Relaxed point defects in AgCuHgSiSe4 (I-4)

Each is one defect in a periodic cell, named by the atoms that it adds and removes. Nearby atoms may have rearranged, and its site needn't be the most stable one. Unless it was free, the lattice is the bulk crystal's, which may come from another functional.

O in place of one Se atom (Ag6Cu6Hg6OSe23Si6), loosely relaxed in r2SCAN:
48
Lattice="2.9323 -8.797 -5.6034 2.9323 8.797 -5.6034 8.797 -2.9323 5.6034" pbc="T T T"
Ag 5.854 0.041 -11.154
Si 8.792 0.023 -8.374
Hg 5.982 -2.92 -8.299
Hg 5.937 2.912 -8.344
Se 4.296 -4.656 -6.998
Se 4.345 1.198 -6.955
Se 7.366 -1.028 -6.89
Cu 5.913 -5.835 -5.683
Ag 8.763 -2.952 -5.741
Ag 2.992 -2.862 -5.537
Cu 6.035 0.363 -5.313
Ag 8.486 2.626 -5.313
Se 10.638 -1.671 -4.295
Se 4.618 4.341 -4.266
Se 4.718 -7.384 -4.219
Se 12.976 -4.39 -4.181
Se 7.105 -4.328 -4.197
Se 4.804 -1.482 -4.215
O 6.64 1.854 -4.068
Si 5.876 2.823 -3.054
Si 11.816 -2.986 -2.792
Si 5.897 -2.945 -2.815
Hg 2.963 -0.043 -2.779
Hg 8.824 5.826 -2.797
Hg 8.799 -5.875 -2.709
Hg 9.156 -0.363 -2.559
Se 7.201 4.068 -1.553
Se 4.503 1.744 -1.51
Se 10.268 1.767 -1.459
Se 10.336 -9.988 -1.429
Se 10.368 -4.098 -1.377
Se 1.32 -1.718 -1.437
Se 7.217 -1.688 -1.36
Se 7.181 -7.549 -1.31
Se 4.546 -4.122 -1.346
Cu 2.9 -2.909 -0.077
Cu 8.821 -8.747 -0.043
Cu 8.722 -2.947 0.008
Ag 11.65 0.015 -0.04
Cu 8.723 2.995 -0.035
Ag 5.78 0.061 0.064
Se 7.521 -4.604 1.307
Se 10.044 -7.27 1.409
Se 4.078 -1.392 1.435
Se 9.964 -1.414 1.404
Se 7.585 1.408 1.406
Si 8.788 -5.889 2.734
Si 8.8 0.006 2.779

O in place of one Se atom (Ag6Cu6Hg6OSe23Si6, charge +2), loosely relaxed in r2SCAN:
48
Lattice="2.9323 -8.797 -5.6034 2.9323 8.797 -5.6034 8.797 -2.9323 5.6034" pbc="T T T"
Si 8.771 -0.051 -8.436
Hg 5.856 2.944 -8.399
Hg 5.499 -2.704 -8.023
Se 7.536 -1.345 -6.964
Se 4.279 1.219 -7
Se 4.347 -4.774 -6.925
Cu 5.641 -0.403 -6.019
Ag 3.044 -2.878 -5.596
Cu 5.794 5.78 -5.637
Cu 5.903 -5.937 -5.517
Ag 8.88 -3.078 -5.466
Se 4.778 4.12 -4.371
Se 10.609 -1.577 -4.261
Se 4.631 -7.443 -4.161
Se 7.056 -4.339 -4.169
Se 12.972 -4.274 -4.249
Se 4.703 -1.445 -4.142
O 6.009 2.594 -4.114
Si 5.89 -2.904 -2.828
Si 11.751 -2.948 -2.832
Hg 2.916 0.063 -2.752
Hg 8.778 -5.898 -2.717
Si 5.778 3.029 -2.555
Hg 9.18 -0.347 -2.439
Se 10.283 1.811 -1.451
Se 10.37 -10.01 -1.41
Se 7.26 -7.73 -1.393
Se 4.487 -4.092 -1.427
Se 10.376 -4.137 -1.417
Se 1.396 -1.771 -1.425
Se 7.225 -1.691 -1.359
Se 7.348 4.128 -1.401
Se 4.538 1.681 -1.264
Ag 6.193 -5.674 -0.383
Cu 8.832 -2.902 -0.054
Ag 0.071 0.004 -0.082
Ag 11.623 0.065 -0.064
Cu 8.89 -8.794 0.002
Cu 8.8 2.938 0.095
Ag 5.89 -0.074 0.225
Se 10.044 -7.228 1.363
Se 7.633 -4.465 1.379
Se 4.056 -1.461 1.372
Se 10.016 -1.394 1.401
Se 7.627 1.388 1.446
Si 8.823 -5.878 2.743
Hg 5.915 -2.878 2.71
Si 8.814 -0.024 2.797

O in place of one Se atom (Ag6Cu6Hg6OSe23Si6, charge -2), loosely relaxed in r2SCAN:
48
Lattice="2.9323 -8.797 -5.6034 2.9323 8.797 -5.6034 8.797 -2.9323 5.6034" pbc="T T T"
Ag 5.879 0 -11.172
Si 8.836 -0.011 -8.368
Hg 5.887 -2.82 -8.334
Hg 5.851 2.883 -8.215
Se 4.304 -4.701 -6.985
Se 7.436 -1.098 -6.879
Se 4.389 1.055 -6.894
Cu 5.878 -5.891 -5.62
Ag 8.833 -2.981 -5.586
Ag 3.026 -2.859 -5.527
Cu 6.33 0.304 -5.19
Ag 8.573 2.505 -5.244
Se 4.693 -7.431 -4.151
Se 7.065 -4.372 -4.16
Se 12.95 -4.389 -4.213
Se 10.678 -1.662 -4.217
Se 4.843 -1.536 -4.167
O 6.36 2.025 -4.168
Se 4.522 4.443 -4.215
Hg 8.5 0.188 -3.571
Si 5.752 2.928 -3.018
Hg 8.865 -5.907 -2.769
Si 11.813 -2.977 -2.805
Hg 3.022 -0.022 -2.791
Si 11.749 2.895 -2.794
Hg 8.846 5.772 -2.774
Si 5.904 -2.988 -2.709
Se 10.363 1.685 -1.513
Se 7.193 4.044 -1.522
Se 10.36 -10.008 -1.433
Se 7.278 -7.59 -1.355
Se 10.391 -4.138 -1.388
Se 7.304 -1.751 -1.448
Se 1.412 -1.706 -1.434
Se 4.514 1.76 -1.435
Se 4.544 -4.22 -1.273
Ag 11.727 -0.021 -0.086
Cu 8.837 2.897 -0.126
Cu 8.858 -8.787 0.033
Cu 8.741 -2.97 -0.008
Cu 2.943 -2.92 -0.028
Ag 5.901 -0.045 -0.043
Se 7.578 -4.613 1.34
Se 10.093 -7.256 1.436
Se 4.15 -1.396 1.431
Se 10.004 -1.433 1.389
Se 7.652 1.358 1.368
Si 8.837 -0.032 2.776

O in place of one Se atom (Ag6Cu6Hg6OSe23Si6, charge -1, atomic moments summing to 0.7 μB), loosely relaxed in r2SCAN:
48
Lattice="2.9323 -8.797 -5.6034 2.9323 8.797 -5.6034 8.797 -2.9323 5.6034" pbc="T T T"
Ag 5.872 0.014 -11.145
Hg 5.88 -2.833 -8.356
Si 8.811 0.027 -8.353
Hg 5.852 2.95 -8.219
Se 4.302 -4.672 -6.986
Se 7.422 -1.094 -6.869
Se 4.39 1.101 -6.894
Cu 5.857 -5.866 -5.593
Ag 8.822 -2.981 -5.611
Ag 3.021 -2.839 -5.539
Ag 8.506 2.4 -5.256
Cu 6.354 0.246 -5.146
Se 12.913 -4.37 -4.205
Se 7.06 -4.332 -4.161
Se 10.654 -1.626 -4.243
Se 4.531 4.407 -4.235
Se 4.669 -7.39 -4.138
Se 4.813 -1.495 -4.145
O 6.5 1.993 -4.06
Hg 8.506 0.098 -3.409
Si 5.778 2.931 -2.984
Hg 8.847 -5.834 -2.76
Si 11.795 -2.932 -2.784
Hg 2.963 0.025 -2.779
Si 11.708 2.912 -2.82
Si 5.891 -2.951 -2.715
Se 10.273 1.686 -1.552
Se 7.197 4.092 -1.528
Se 10.353 -10.003 -1.428
Se 10.377 -4.089 -1.367
Se 1.36 -1.7 -1.442
Se 7.29 -1.704 -1.432
Se 4.492 1.778 -1.429
Se 7.258 -7.566 -1.334
Se 4.557 -4.175 -1.265
Ag 11.68 0.009 -0.115
Cu 8.767 2.909 -0.111
Cu 8.869 -8.781 0.026
Cu 8.689 -2.96 0.029
Cu 2.901 -2.925 -0.049
Ag 5.852 -0.018 -0.012
Se 7.519 -4.621 1.306
Se 10.074 -7.231 1.428
Se 4.093 -1.368 1.434
Se 9.973 -1.393 1.38
Se 7.6 1.387 1.394
Hg 5.909 -2.971 2.786
Si 8.813 0.002 2.789
